Relaxed crystal structures

VS2 (P-3m1), relaxed in PBEsol:
{"group": "P-3m1", "cell": {"a": 3.127, "c": 5.772}, "sites": [["V", "1a", 0, 0, 0], ["S", "2d", "1/3", "2/3", 0.2537]]}

V3S8 (P-3m1), relaxed in r2SCAN:
{"group": "P-3m1", "cell": {"a": 6.46, "c": 5.683}, "sites": [["V", "3e", 0.5, 0, 0], ["S", "2d", "1/3", "2/3", 0.7462], ["S", "6i", 0.1698, 0.8302, 0.2396]]}

VS3 (C2/m), relaxed in r2SCAN:
{"group": "C2/m", "cell": {"a": 17.105, "b": 3.198, "c": 5.97, "beta": 103.45}, "sites": [["V", "4i", 0.3337, 0, 0.0841], ["S", "4i", 0.2169, 0, 0.2151], ["S", "4i", 0.3956, 0.5, 0.3243], ["S", "4i", 0.449, 0, 0.8838]]}

V2S5 (C2/m), relaxed in r2SCAN:
{"group": "I2/m", "cell": {"a": 8.823, "b": 3.182, "c": 10.021, "beta": 101.68}, "sites": [["V", "4i", 0.9169, 0, 0.1947], ["S", "2a", 0, 0, 0], ["S", "4i", 0.7833, 0, 0.3871], ["S", "4i", 0.0767, 0.5, 0.3041]]}

VS3 (P21/m), relaxed in r2SCAN:
{"group": "P2_1/m", "cell": {"a": 4.895, "b": 3.355, "c": 9.111, "beta": 97.56}, "sites": [["V", "2e", 0.2856, 0.25, 0.6462], ["S", "2e", 0.7613, 0.25, 0.5449], ["S", "2e", 0.469, 0.25, 0.1889], ["S", "2e", 0.8753, 0.25, 0.1865]]}

VS3 (Ama2), relaxed in r2SCAN:
{"group": "Ama2", "cell": {"a": 5.908, "b": 12.95, "c": 5.395}, "sites": [["V", "4a", 0, 0, 0], ["S", "4b", 0.25, 0.095, 0.2136], ["S", "4b", 0.25, 0.9329, 0.6988], ["S", "4b", 0.25, 0.8509, 1.023]]}

VS2 (Ibam), relaxed in r2SCAN:
{"group": "Ibam", "cell": {"a": 10.529, "b": 5.501, "c": 5.68}, "sites": [["V", "4a", 0, 0, 0.25], ["S", "8j", 0.1132, 0.2173, 0]]}

V2S5 (C2/m), relaxed in PBEsol:
{"group": "I2/m", "cell": {"a": 7.257, "b": 3.237, "c": 10.6, "beta": 97.22}, "sites": [["V", "4i", 0.7957, 0, 0.1388], ["S", "2a", 0, 0, 0], ["S", "4i", 0.8563, 0, 0.5071], ["S", "4i", -0.0355, 0.5, 0.2603]]}
